Relaxed surfaces of Nb3B2 (P4/mbm)

Miller indices refer to the conventional cell with roughly a = 6.2 Å, c = 3.3 Å. A slab's termination, or an adsorbate's site, needn't be the most stable one. Unless it was free, the lattice is the bulk crystal's, which may come from another functional.

A (100) slab (12 B and 18 Nb atoms), relaxed in PBEsol:
30
Lattice="3.2685 0 0 0 6.167 0 0 0 32.4002" pbc="T T F"
Nb 1.634 4.052 7.57
B 0 2.562 8.033
Nb 0 0.052 8.377
B 0 3.844 9.233
Nb 1.634 1.952 9.62
Nb 1.634 5.08 10.472
B 0 0.626 10.895
Nb 0 3.069 11.583
B 0 5.498 12.223
Nb 1.634 1.082 12.672
Nb 1.634 4.173 13.561
B 0 2.414 14.008
Nb 0 6.155 14.656
B 0 3.721 15.31
Nb 1.634 1.969 15.758
Nb 1.634 5.052 16.642
B 0 0.638 17.09
Nb 0 3.071 17.744
B 0 5.497 18.393
Nb 1.634 1.089 18.839
Nb 1.634 4.166 19.728
B 0 2.414 20.177
Nb 0 6.153 20.817
B 0 3.71 21.505
Nb 1.634 1.997 21.929
Nb 1.634 5.035 22.78
B 0 0.76 23.168
Nb 0 3.136 24.024
B 0 5.645 24.367
Nb 1.634 0.969 24.83

A (201) slab (20 B and 30 Nb atoms), relaxed in PBEsol:
50
Lattice="6.167 0 0 0 8.9869 0 0 0 24.7018" pbc="T T F"
B 5.488 0.704 7.541
B 3.763 5.197 7.541
Nb 4.293 2.797 7.666
Nb 4.958 7.29 7.666
Nb 3.121 0.245 7.787
Nb 6.13 4.739 7.787
Nb 1.044 2.171 8.263
B 2.45 4.284 8.27
Nb 2.039 6.664 8.263
B 0.634 8.777 8.27
B 5.518 3.1 9.641
B 3.732 7.593 9.641
Nb 5.06 0.668 9.857
Nb 4.191 5.162 9.857
Nb 3.091 2.619 10.081
Nb 6.16 7.112 10.081
Nb 1.97 0.091 10.403
Nb 1.114 4.585 10.403
B 0.659 2.185 10.578
B 2.424 6.678 10.578
B 3.728 0.971 11.884
B 5.522 5.465 11.884
Nb 5.082 3.068 12.035
Nb 4.168 7.561 12.035
Nb 0 0.523 12.351
Nb 3.084 5.017 12.351
Nb 1.999 2.472 12.667
Nb 1.085 6.965 12.667
B 2.439 0.075 12.817
B 0.645 4.568 12.817
B 3.743 3.355 14.123
B 5.508 7.848 14.123
Nb 4.197 0.955 14.299
Nb 5.053 5.448 14.299
Nb 0.007 2.921 14.621
Nb 3.076 7.415 14.621
Nb 1.107 0.378 14.845
Nb 1.976 4.871 14.845
B 2.435 2.44 15.061
B 0.649 6.933 15.061
B 5.533 1.256 16.432
Nb 4.128 3.369 16.439
B 3.717 5.75 16.432
Nb 5.123 7.863 16.439
Nb 3.046 0.801 16.915
Nb 0.037 5.295 16.915
Nb 1.209 2.743 17.035
Nb 1.874 7.236 17.035
B 0.679 0.343 17.161
B 2.404 4.836 17.161

A (211) slab (40 B and 60 Nb atoms), relaxed in PBEsol:
100
Lattice="8.9869 0 0 -4.2319 13.1244 0 0 0 25.3192" pbc="T T F"
Nb 8.858 0.083 7.496
Nb -0.191 5.748 8.183
B 6.481 6.005 8.19
Nb 2.164 12.236 8.181
B -0.184 12.577 8.189
B 2.8 2.955 8.371
Nb 6.901 3.674 8.35
B 5.181 9.517 8.35
Nb 0.258 10.186 8.38
Nb 4.339 4.753 8.491
Nb -2.277 11.312 8.488
Nb 2.8 9.066 8.632
B 4.29 10.999 8.597
Nb 0.42 2.513 8.667
B 1.938 4.391 8.714
B 7.306 1.196 8.839
Nb 4.889 1.71 8.841
B 0.653 7.807 8.898
Nb -1.731 8.275 8.856
Nb 2.365 0.784 9.355
Nb 4.782 7.362 9.397
Nb 2.226 6.416 10.103
B 6.393 0.31 10.184
B -0.207 6.879 10.189
Nb 4.587 12.952 10.163
B 5.221 3.644 10.313
B -1.403 10.212 10.334
Nb 0.248 4.44 10.52
Nb 6.697 5.566 10.506
Nb 2.61 10.984 10.529
Nb 0.08 12.135 10.512
Nb 2.812 3.286 10.709
Nb 5.165 9.862 10.687
B 4.317 5.221 10.758
B -2.305 11.789 10.766
B 0.725 1.966 10.937
Nb 7.299 2.442 10.922
B 3.088 8.547 10.918
Nb 0.665 9.02 10.936
Nb 4.751 1.538 11.59
Nb -1.875 8.099 11.6
B 2.189 7.637 12.238
Nb 2.211 0.621 12.29
B -0.177 1.087 12.267
Nb 4.578 7.17 12.283
B -1.403 4.413 12.426
B 0.97 10.979 12.431
Nb 0.088 6.335 12.583
Nb 2.47 12.893 12.587
Nb 5.19 4.06 12.737
Nb 2.639 5.198 12.66
Nb -1.423 10.627 12.732
Nb 5.017 11.76 12.66
B 6.682 5.983 12.893
B 0.076 12.54 12.888
Nb 0.7 3.226 13.037
Nb 3.067 9.774 13.03
B 3.089 2.759 13.081
B 5.456 9.308 13.053
Nb 7.153 2.296 13.719
Nb 0.527 8.857 13.729
Nb 4.613 1.375 14.384
B 2.19 1.848 14.401
Nb -2.021 7.953 14.398
B 4.553 8.429 14.382
Nb 0.113 0.533 14.633
B 0.961 5.174 14.561
Nb 2.466 7.109 14.611
B 3.351 11.731 14.554
Nb -1.419 4.829 14.813
Nb 5.03 5.955 14.799
Nb 0.966 11.385 14.807
Nb -1.564 12.536 14.79
B 6.681 0.183 14.985
B 0.057 6.751 15.006
B 5.485 3.516 15.13
B -1.115 10.085 15.135
Nb 3.052 3.979 15.217
Nb 5.446 10.568 15.157
Nb 0.496 3.033 15.922
Nb 2.913 9.611 15.965
B 4.625 2.588 16.422
Nb 7.009 2.12 16.463
Nb 0.389 8.685 16.478
B -2.028 9.2 16.48
B 3.341 6.004 16.605
Nb 2.479 1.329 16.688
Nb 4.858 7.882 16.652
B -3.243 12.521 16.722
Nb 0.939 5.642 16.828
Nb 3.324 12.208 16.831
Nb 5.02 0.209 16.939
B 2.478 7.44 16.948
B 0.097 0.878 16.969
Nb -1.623 6.721 16.969
B -1.202 4.39 17.13
Nb 5.469 4.647 17.136
B 1.23 10.943 17.13
Nb -1.118 11.284 17.138
Nb 5.407 10.312 17.823

A (110) slab (12 B and 18 Nb atoms), relaxed in PBEsol:
30
Lattice="3.2685 0 0 0 8.7215 0 0 0 27.8622" pbc="T T F"
Nb 0 0.048 7.489
Nb 1.634 2.083 8.135
B 0 6.623 8.85
Nb 1.634 5.069 9.517
B 0 1.241 9.567
B 0 3.085 9.551
Nb 1.634 8.11 9.607
B 0 6.53 10.586
Nb 1.634 2.175 11.136
Nb 0 4.348 11.703
Nb 0 0.001 11.774
Nb 1.634 6.515 12.388
B 0 2.183 13.009
Nb 1.634 0.616 13.931
Nb 1.634 3.721 13.931
B 0 5.582 13.931
B 0 7.441 13.931
B 0 2.183 14.853
Nb 1.634 6.515 15.474
Nb 0 0.001 16.089
Nb 0 4.348 16.159
Nb 1.634 2.175 16.726
B 0 6.53 17.276
B 0 1.241 18.295
B 0 3.085 18.312
Nb 1.634 5.069 18.345
Nb 1.634 8.11 18.256
B 0 6.623 19.012
Nb 1.634 2.083 19.727
Nb 0 0.048 20.373

A (101) slab (16 B and 24 Nb atoms), relaxed in PBEsol with the first 16 atoms held:
40
Lattice="6.167 0 0 0 6.9796 0 0 0 26.122" pbc="T T F"
B 0.653 5.209 10.89
Nb 4.185 1.323 11.1
Nb 1.101 0.545 11.512
B 3.737 3.638 11.722
Nb 0 3.061 12.028
B 2.43 2.484 12.334
Nb 5.066 5.578 12.544
Nb 1.982 4.8 12.956
B 5.514 0.914 13.166
Nb 3.084 0.337 13.472
B 0.653 6.739 13.778
Nb 4.185 2.853 13.988
Nb 1.101 2.075 14.4
B 3.737 5.169 14.61
Nb 0 4.592 14.916
B 2.43 4.015 15.222
B 5.511 4.858 7.627
Nb 3.186 3.973 7.746
B 0.68 3.858 8.049
Nb 4.257 6.696 8.303
Nb 1.046 5.976 8.708
Nb 6.165 1.61 8.936
B 3.74 2.038 8.905
B 2.443 0.925 9.415
Nb 5.06 3.979 9.724
Nb 1.976 3.25 10.045
B 5.516 6.387 10.271
Nb 3.093 5.771 10.555
Nb 5.064 0.117 15.424
Nb 1.968 6.35 15.769
B 5.528 2.473 16.075
Nb 3.086 1.863 16.381
B 0.652 1.273 16.661
Nb 4.146 4.417 16.855
Nb 1.181 3.639 17.239
B 3.719 6.696 17.532
B 2.393 5.618 17.949
Nb 0.016 6.141 17.891
Nb 5.068 1.633 18.154
Nb 1.906 0.783 18.552

A (301) slab (24 B and 36 Nb atoms), relaxed in PBEsol:
60
Lattice="6.167 0 0 0 11.5837 0 0 0 25.4563" pbc="T T F"
B 3.729 8.505 7.648
Nb 6.108 8.348 7.949
Nb 2.239 10.16 8
Nb 4.283 6.324 8.144
B 5.494 4.26 8.398
B 2.378 7.879 8.503
Nb 3.122 3.854 8.736
Nb 1.034 5.829 8.843
Nb 4.948 1.949 8.965
B 3.722 11.423 9.248
B 0.626 3.502 9.299
Nb 6.161 11.04 9.541
Nb 2.014 1.435 9.673
Nb 4.208 9.085 9.845
B 5.523 7.012 10.006
B 2.403 10.709 10.25
Nb 3.087 6.624 10.542
Nb 1.1 8.642 10.461
Nb 5.054 4.67 10.687
B 3.718 2.611 10.864
B 0.659 6.307 11.102
Nb 1.967 4.211 11.338
Nb 6.152 2.225 11.386
Nb 4.178 0.268 11.518
B 5.531 9.796 11.746
B 2.422 1.892 11.964
Nb 1.091 11.399 12.224
Nb 3.083 9.424 12.298
Nb 5.079 7.453 12.36
B 3.727 5.358 12.623
B 0.644 9.084 12.833
Nb 1.996 6.99 13.096
Nb 4.175 3.044 13.232
Nb 0 5.019 13.158
B 5.506 0.967 13.493
B 2.448 4.647 13.71
Nb 1.094 2.591 13.938
Nb 3.069 0.635 14.07
Nb 5.05 10.232 14.118
B 3.742 8.136 14.355
B 0.635 0.248 14.592
Nb 1.97 9.773 14.769
Nb 0.004 7.819 14.915
Nb 4.183 5.801 14.995
B 5.487 3.733 15.206
B 2.439 7.431 15.451
Nb 1.125 5.358 15.611
Nb 5.097 1.424 15.783
Nb 3.077 3.403 15.916
B 0.639 3.02 16.208
B 3.709 10.941 16.158
Nb 1.865 0.91 16.492
Nb 4.117 8.614 16.613
Nb 0.038 10.589 16.721
B 5.461 6.564 16.953
B 2.41 10.183 17.058
Nb 1.2 8.119 17.313
Nb 5.323 4.283 17.456
Nb 3.024 6.095 17.507
B 0.646 5.938 17.808

A (111) slab (32 B and 48 Nb atoms), relaxed in PBEsol:
80
Lattice="6.9796 0 0 -3.0613 13.6195 0 0 0 25.2416" pbc="T T F"
B -0.996 8.1 7.608
B 0.042 9.413 7.601
Nb -0.639 3.301 7.911
Nb -2.101 10.049 7.911
B 4.563 4.724 8.107
B 2.98 11.57 8.115
Nb 3.917 2.426 8.595
Nb -0.293 5.912 8.556
Nb 2.288 9.231 8.576
Nb -1.893 12.722 8.619
Nb 4.187 7.072 8.713
Nb 0.633 11.404 8.721
Nb 5.635 0.194 8.77
Nb 2.26 4.654 8.774
B 3.343 0.104 9.463
B 1.866 6.894 9.468
Nb 1.42 1.66 9.678
Nb -0.096 8.451 9.727
B 6.044 2.333 9.973
B 0.25 3.818 9.96
B 4.5 9.154 10
B -1.31 10.615 10.012
Nb 4.928 4.46 10.424
Nb 3.359 11.254 10.421
B 2.998 5.999 10.572
B 1.427 12.8 10.575
Nb 6.644 0.272 11.288
Nb 4.123 1.476 11.312
Nb 2.396 3.667 11.283
Nb 0.672 5.866 11.301
Nb 5.124 7.084 11.302
Nb 2.596 8.284 11.3
Nb 0.845 10.481 11.308
Nb -0.88 12.676 11.308
B 1.811 1.345 12.068
B 0.281 8.153 12.091
Nb -0.129 2.905 12.226
Nb -1.682 9.71 12.248
B 4.543 3.559 12.615
B 5.709 5.018 12.618
B 2.985 10.366 12.624
B 4.151 11.824 12.627
Nb 3.396 5.673 12.994
Nb 1.843 12.478 13.015
B 2.964 0.419 13.174
B 1.433 7.231 13.151
Nb 0.653 0.288 13.93
Nb 2.594 2.707 13.934
Nb 0.869 4.902 13.934
Nb -0.882 7.099 13.941
Nb 3.57 8.299 13.939
Nb 1.042 9.517 13.941
Nb 5.111 1.492 13.953
Nb -0.681 11.716 13.959
B 0.287 2.583 14.667
B -1.284 9.384 14.67
Nb 5.335 4.129 14.821
Nb 3.766 10.923 14.818
B 3.024 4.768 15.23
B 4.193 6.229 15.241
B 1.464 11.565 15.282
B 2.65 13.05 15.269
Nb 1.81 6.932 15.515
Nb 3.356 0.104 15.563
B 1.432 1.66 15.779
B -0.152 8.489 15.774
Nb 6.12 1.57 16.471
Nb 1.081 3.98 16.52
Nb 4.507 8.312 16.529
Nb -0.545 10.73 16.468
Nb 3.607 2.661 16.623
Nb -2.203 12.957 16.646
Nb -0.574 6.153 16.665
Nb 2.007 9.471 16.685
B 5.714 3.813 17.126
B 4.131 10.659 17.135
Nb 3.815 5.335 17.331
Nb 2.353 12.082 17.33
B 1.672 5.971 17.641
B 2.71 7.283 17.634

A (221) slab (24 B and 36 Nb atoms), relaxed in PBEsol with the first 22 atoms held:
60
Lattice="8.7215 0 0 4.3607 7.8581 0 0 0 25.2835" pbc="T T F"
Nb 2.18 2.004 10.638
B 6.541 3.716 11.018
Nb 4.984 5.588 11.156
Nb 8.099 5.588 11.156
B 6.541 7.46 11.295
Nb 6.541 1.313 11.674
Nb 4.361 3.018 12.063
Nb 8.721 3.018 12.063
B 9.978 6.947 12.063
B 11.825 6.947 12.063
Nb 10.902 4.723 12.452
B 6.541 6.435 12.831
Nb 0.623 0.449 12.97
Nb 3.738 0.449 12.97
B 2.18 2.321 13.109
Nb 6.541 4.032 13.488
B 5.618 1.808 13.877
B 7.465 1.808 13.877
Nb 4.361 5.737 13.877
Nb 8.721 5.737 13.877
Nb 10.902 7.442 14.266
B 2.18 1.296 14.645
B 10.902 6.131 7.569
Nb 5.093 0.163 7.651
Nb 7.99 0.163 7.651
B 6.541 1.861 7.867
Nb 2.18 3.748 8.168
Nb 4.406 5.454 8.338
Nb 8.676 5.454 8.338
B 1.3 1.481 8.486
B 3.061 1.481 8.486
Nb 6.541 7.139 8.942
B 6.541 0.916 9.333
Nb 4.982 2.853 9.299
Nb 8.101 2.853 9.299
B 6.541 4.752 9.504
Nb 10.902 6.434 9.906
Nb 4.35 0.284 10.244
Nb 8.732 0.284 10.244
B 3.12 4.24 10.22
B 9.963 4.24 10.22
Nb 3.738 3.181 14.804
Nb 9.345 3.181 14.804
B 10.902 5.056 14.951
Nb 6.541 6.75 15.201
B 5.596 4.524 15.686
B 7.486 4.524 15.686
Nb 4.363 0.602 15.83
Nb 8.719 0.602 15.83
Nb 6.541 2.32 16.022
B 10.902 4.041 16.502
Nb 3.777 5.882 16.594
Nb 9.305 5.882 16.594
B 10.902 7.761 16.582
Nb 2.18 1.598 16.989
B 5.69 7.203 17.36
B 7.392 7.203 17.36
Nb 4.356 3.31 17.46
Nb 8.726 3.31 17.46
Nb 6.541 5.107 17.716

A (001) slab (16 B and 24 Nb atoms), relaxed in PBEsol with the first 20 atoms held:
40
Lattice="6.167 0 0 0 6.167 0 0 0 26.2199" pbc="T T F"
Nb 0 0 10.659
B 3.737 0.653 10.659
B 0.653 2.43 10.659
Nb 3.084 3.084 10.659
B 5.514 3.737 10.659
B 2.43 5.514 10.659
Nb 1.982 1.101 12.293
Nb 5.066 1.982 12.293
Nb 1.101 4.185 12.293
Nb 4.185 5.066 12.293
Nb 0 0 13.927
B 3.737 0.653 13.927
B 0.653 2.43 13.927
Nb 3.084 3.084 13.927
B 5.514 3.737 13.927
B 2.43 5.514 13.927
Nb 1.982 1.101 15.561
Nb 5.066 1.982 15.561
Nb 1.101 4.185 15.561
Nb 4.185 5.066 15.561
Nb 0 0 7.311
Nb 3.084 3.084 7.311
B 3.694 0.61 7.542
B 0.61 2.473 7.542
B 5.557 3.694 7.542
B 2.473 5.557 7.542
Nb 1.953 1.131 9.012
Nb 5.036 1.953 9.012
Nb 1.131 4.214 9.012
Nb 4.214 5.036 9.012
Nb 0 0 17.212
B 3.742 0.659 17.226
B 0.659 2.425 17.226
Nb 3.084 3.084 17.212
B 5.508 3.742 17.226
B 2.425 5.508 17.226
Nb 1.99 1.093 18.736
Nb 5.074 1.99 18.736
Nb 1.093 4.177 18.736
Nb 4.177 5.074 18.736

A (210) slab (32 B and 48 Nb atoms), relaxed in PBEsol:
80
Lattice="3.2685 0 0 0 27.5797 0 0 0 25.8119" pbc="T T F"
Nb 0 26.159 7.487
B 0 20.249 7.944
B 0 6.455 7.96
B 0 9.873 8.141
B 0 23.734 8.109
Nb 1.634 8.214 8.283
Nb 1.634 22.032 8.271
Nb 0 2.761 8.631
Nb 1.634 0.45 8.74
Nb 0 16.496 8.684
Nb 1.634 14.296 8.816
Nb 1.634 5.039 8.866
Nb 1.634 18.835 8.851
Nb 1.634 11.12 9.234
Nb 1.634 24.94 9.272
B 0 23.107 9.74
B 0 9.329 9.773
B 0 26.708 9.841
B 0 12.953 9.89
Nb 0 6.893 10.2
Nb 0 20.685 10.184
B 0 0.91 10.408
B 0 14.711 10.429
B 0 4.402 10.595
B 0 18.192 10.596
Nb 1.634 2.661 10.972
Nb 1.634 16.453 11.007
Nb 1.634 8.784 11.451
Nb 0 11.074 11.515
Nb 1.634 22.556 11.452
Nb 0 24.843 11.55
Nb 1.634 27.097 11.631
Nb 1.634 13.33 11.672
Nb 1.634 5.575 12.017
Nb 1.634 19.368 12.005
B 0 3.807 12.362
B 0 17.615 12.38
B 0 7.379 12.617
B 0 21.175 12.61
Nb 0 1.37 12.89
Nb 0 15.178 12.921
B 0 9.169 13.195
B 0 22.953 13.202
B 0 26.513 13.432
B 0 12.741 13.45
Nb 1.634 10.973 13.795
Nb 1.634 24.76 13.807
Nb 1.634 3.218 14.14
Nb 1.634 17.031 14.181
Nb 0 5.474 14.297
Nb 0 19.285 14.262
Nb 1.634 7.764 14.361
Nb 1.634 21.572 14.359
Nb 1.634 0.095 14.805
Nb 1.634 13.886 14.839
B 0 12.145 15.217
B 0 25.936 15.216
B 0 1.837 15.383
B 0 15.637 15.403
Nb 0 9.655 15.612
Nb 0 23.442 15.628
B 0 3.595 15.921
B 0 7.219 16.039
B 0 17.419 15.97
B 0 21.02 16.072
Nb 1.634 19.187 16.539
Nb 1.634 5.428 16.578
Nb 1.634 11.509 16.946
Nb 1.634 2.252 16.996
Nb 1.634 25.292 16.961
Nb 0 0.052 17.128
Nb 1.634 16.098 17.072
Nb 0 13.787 17.181
Nb 1.634 8.333 17.529
Nb 1.634 22.095 17.541
B 0 6.675 17.671
B 0 20.394 17.703
B 0 10.093 17.852
B 0 23.879 17.868
Nb 0 17.969 18.325

A (310) slab (24 B and 36 Nb atoms), relaxed in PBEsol:
60
Lattice="3.2685 0 0 0 19.5018 0 0 0 25.655" pbc="T T F"
Nb 1.634 11.381 7.694
B 0 17.412 7.658
Nb 1.634 8.192 7.772
Nb 0 3.879 7.941
Nb 0 13.592 7.873
B 0 6.544 8.013
Nb 1.634 19.132 8.215
B 0 1.335 8.281
Nb 1.634 15.891 8.367
B 0 9.906 8.586
B 0 11.599 9.349
Nb 1.634 5.566 9.409
Nb 1.634 2.391 9.578
B 0 0.507 9.815
Nb 0 7.864 9.933
Nb 0 17.542 9.938
B 0 15.02 10.012
Nb 1.634 13.239 10.171
B 0 4.049 10.386
Nb 1.634 10.083 10.388
B 0 5.704 11.249
Nb 1.634 19.221 11.447
Nb 1.634 15.99 11.567
B 0 14.203 11.707
Nb 0 1.963 11.842
Nb 0 11.725 11.879
B 0 9.206 12.03
Nb 1.634 7.381 12.111
Nb 1.634 4.174 12.235
B 0 17.688 12.415
B 0 19.365 13.24
Nb 1.634 13.378 13.42
Nb 1.634 10.17 13.544
B 0 8.346 13.625
Nb 0 5.826 13.776
Nb 0 15.589 13.813
B 0 3.348 13.948
Nb 1.634 1.562 14.088
Nb 1.634 17.832 14.208
B 0 11.848 14.406
Nb 1.634 7.469 15.267
B 0 13.503 15.269
Nb 1.634 4.313 15.484
B 0 2.531 15.643
Nb 0 0.01 15.717
Nb 0 9.688 15.722
B 0 17.044 15.84
Nb 1.634 15.161 16.077
Nb 1.634 11.985 16.246
B 0 5.953 16.306
B 0 7.646 17.069
Nb 1.634 1.661 17.288
B 0 16.217 17.374
Nb 1.634 17.921 17.44
B 0 11.008 17.642
Nb 0 13.673 17.714
Nb 0 3.959 17.782
Nb 1.634 9.36 17.883
B 0 0.14 17.997
Nb 1.634 6.171 17.961
